Relaxed surfaces of Ni2SO5 (I41/amd)

Miller indices refer to the conventional cell with roughly a = 5.3 Å, c = 12.1 Å. A slab's termination, or an adsorbate's site, needn't be the most stable one. Unless it was free, the lattice is the bulk crystal's, which may come from another functional.

A (001) slab (8 Ni, 20 O and 4 S atoms), relaxed in r2SCAN+U:
32
Lattice="5.4221 0 0 0 5.4221 0 0 0 25.8563" pbc="T T F"
O 2.715 0.152 7.43
O 2.715 2.559 7.43
Ni 3.924 4.067 7.544
S 2.698 1.356 8.285
O 5.369 4.067 8.57
O 1.442 1.356 9.076
O 3.878 1.356 9.194
Ni 0.035 0.017 9.962
Ni 0.035 2.694 9.962
O 1.578 4.067 10.571
O 4.031 4.067 10.757
O 0.031 1.356 11.42
S 2.745 4.067 11.473
O 2.697 2.839 12.294
O 2.697 5.294 12.294
Ni 1.358 1.356 12.942
Ni 4.069 1.356 12.914
O 5.408 2.839 13.562
O 5.408 5.294 13.562
O 2.742 1.356 14.437
S 0.034 4.067 14.384
O 1.32 4.067 15.099
O 4.289 4.067 15.286
Ni 2.746 0.017 15.894
Ni 2.746 2.694 15.894
O 1.167 1.356 16.662
O 4.153 1.356 16.78
O 2.658 4.067 17.286
S 5.409 1.356 17.571
Ni 1.213 4.067 18.312
O 0.004 0.152 18.427
O 0.004 2.559 18.427

A (001) slab (8 Ni, 20 O and 4 S atoms), relaxed in r2SCAN+U with the first 16 atoms held:
32
Lattice="5.4221 0 0 0 5.4221 0 0 0 26.6771" pbc="T T F"
O 2.711 2.841 10.78
O 2.711 5.292 10.78
Ni 1.356 1.356 11.444
Ni 4.067 1.356 11.444
O 0 2.841 12.107
O 0 5.292 12.107
O 2.711 1.356 12.928
S 0 4.067 12.928
O 1.226 4.067 13.749
O 4.196 4.067 13.749
Ni 2.711 0 14.413
Ni 2.711 2.711 14.413
O 1.226 1.356 15.076
O 4.196 1.356 15.076
S 0 1.356 15.897
O 2.711 4.067 15.897
O 0 4.067 7.149
Ni 0 2.761 8.417
Ni 0 5.372 8.417
O 1.476 4.067 9.185
O 3.946 4.067 9.185
O 0 1.356 9.835
S 2.711 4.067 9.965
O 0 0.107 16.717
O 0 2.604 16.717
Ni 1.444 4.067 17.344
Ni 3.978 4.067 17.344
O 2.711 0.099 17.978
O 2.711 2.612 17.978
S 2.711 1.356 18.94
O 1.459 1.356 19.622
O 3.963 1.356 19.622

A (112) slab (16 Ni, 40 O and 8 S atoms), relaxed in r2SCAN+U:
64
Lattice="7.0683 0 0 0 7.6679 0 0 0 26.8638" pbc="T T F"
O 1.566 5.183 7.314
O 4.856 6.356 7.446
Ni 1.717 7.052 7.916
O 6.856 7.508 8.242
O 3.394 3.958 8.326
O 2.246 1.033 8.597
O 5.834 2.789 8.606
S 2.115 4.59 8.556
S 5.536 6.835 8.606
Ni 0.386 1.787 8.712
Ni 4.089 2.104 8.69
O 1.179 3.656 9.202
O 4.767 0.241 9.317
O 2.232 5.79 9.507
O 5.819 5.803 9.643
Ni 6.436 3.839 10.154
Ni 3.005 0.157 10.325
O 6.896 1.796 10.716
O 3.32 2.133 10.679
O 1.272 0.098 11.53
O 4.8 3.785 11.53
Ni 5.411 5.777 11.75
O 0.106 4.824 11.769
Ni 1.855 5.789 11.754
O 3.635 6.727 11.809
S 0.107 0.945 11.875
S 3.633 2.956 11.865
O 6.057 0.043 12.215
O 2.515 3.857 12.206
O 0.36 1.814 13.037
O 3.871 2.057 13.008
Ni 0.812 3.853 13.402
Ni 4.375 0.019 13.455
O 4.827 5.648 13.819
O 1.316 5.891 13.849
O 6.198 3.877 14.641
O 2.672 0.023 14.65
O 1.552 2.893 15.047
S 5.08 4.778 14.981
S 1.554 6.79 14.991
O 5.081 0.99 15.087
Ni 6.845 1.943 15.106
Ni 3.332 1.955 15.103
O 3.915 3.932 15.326
O 0.387 7.618 15.326
O 5.36 5.63 16.141
O 1.867 5.967 16.177
Ni 2.182 3.991 16.531
Ni 5.819 0.004 16.702
O 6.437 1.969 17.213
O 2.955 1.956 17.349
O 0.419 4.075 17.539
O 4.008 7.489 17.655
Ni 4.801 5.621 18.144
Ni 1.098 5.938 18.167
S 3.072 0.755 18.301
S 6.719 3.001 18.251
O 2.941 4.866 18.259
O 6.422 6.622 18.251
O 1.794 0.123 18.53
O 5.4 3.673 18.615
Ni 3.47 3.217 18.94
O 0.331 2.521 19.41
O 3.622 1.348 19.543

A (111) slab (24 Ni, 60 O and 12 S atoms), relaxed in r2SCAN+U with the first 40 atoms held:
96
Lattice="7.6679 0 0 -3.834 12.4799 0 0 0 26.4589" pbc="T T F"
O -0.958 3.355 11.095
S 2.875 3.355 11.095
O 1.825 7.284 11.26
O 0.092 0.988 11.434
Ni 5.751 1.648 11.551
Ni 3.834 7.888 11.551
O 3.742 2.307 11.667
O -1.825 8.491 11.842
S -2.875 12.42 12.007
O 0.958 12.42 12.007
O 2.009 3.87 12.172
O -0.092 10.053 12.346
Ni 0 4.473 12.463
Ni 1.917 10.713 12.463
O 3.926 11.373 12.58
O 5.659 5.077 12.754
S -0.958 9.006 12.919
O 2.875 9.006 12.919
O 1.825 0.455 13.084
O 3.926 6.639 13.258
Ni 3.834 1.059 13.375
Ni 1.917 7.299 13.375
O -0.092 7.958 13.492
O 5.843 1.662 13.666
O 0.958 5.591 13.831
S 4.792 5.591 13.831
O -1.825 9.521 13.996
O -0.092 3.224 14.17
Ni 1.917 3.884 14.287
Ni 3.834 10.124 14.287
O 3.926 4.544 14.404
O 1.825 10.728 14.578
O 2.875 2.177 14.743
S 6.709 2.177 14.743
O 5.659 6.106 14.908
O 0.092 12.29 15.083
Ni 1.917 0.47 15.199
Ni 0 6.71 15.199
O -0.092 1.13 15.316
O 2.009 7.313 15.49
O 5.251 0.55 7.342
Ni 7.081 0.151 7.544
O 4.198 2.598 8.106
O 0.767 1.019 8.373
O 2.37 8.935 8.415
S 4.678 1.312 8.509
O 3.686 10.971 8.483
Ni -2.053 11.917 8.895
O 3.647 0.457 9.157
O 1.59 6.006 9.214
O -1.001 10.352 9.214
Ni 3.467 5.981 9.304
S 2.945 9.916 9.282
O 5.807 1.409 9.516
O 0.094 7.836 9.614
Ni 0.119 2.206 9.778
Ni -1.711 8.709 9.779
O 2.04 2.893 10.001
O 4.911 6.769 10.075
S 0.844 6.78 10.249
O 4.025 9.331 10.152
O 1.997 10.58 10.218
Ni 0.04 11.37 10.543
O 3.768 4.446 10.568
Ni 5.726 5.04 10.713
O -2.014 11.91 10.942
O -0.077 5.857 10.957
S 0.906 11.181 15.634
O -2.853 11.227 15.738
O 5.867 2.702 15.83
O 3.921 8.694 15.801
Ni 3.917 3.201 16.044
Ni -1.809 9.42 16.084
O 0.07 10.144 16.185
S 2.891 7.911 16.54
O 1.936 4.108 16.649
O -1.062 7.741 16.562
O -0.169 5.253 16.663
O 1.799 11.677 16.735
Ni 5.633 6.157 16.95
Ni 3.777 12.379 16.977
O 3.675 6.758 17.178
O 1.816 0.838 17.31
O 4.001 1.792 17.487
O 4.871 4.358 17.539
S 0.744 4.497 17.529
O 2.204 8.648 17.547
Ni 5.899 2.615 17.901
O 0.072 3.338 18.082
Ni 3.211 5.033 18.051
S 2.847 1.239 18.307
O 6.639 0.864 18.394
O 1.345 5.326 18.599
Ni 1.412 12.198 18.585
O -0.435 12.472 18.943
O 2.397 2.194 19.272
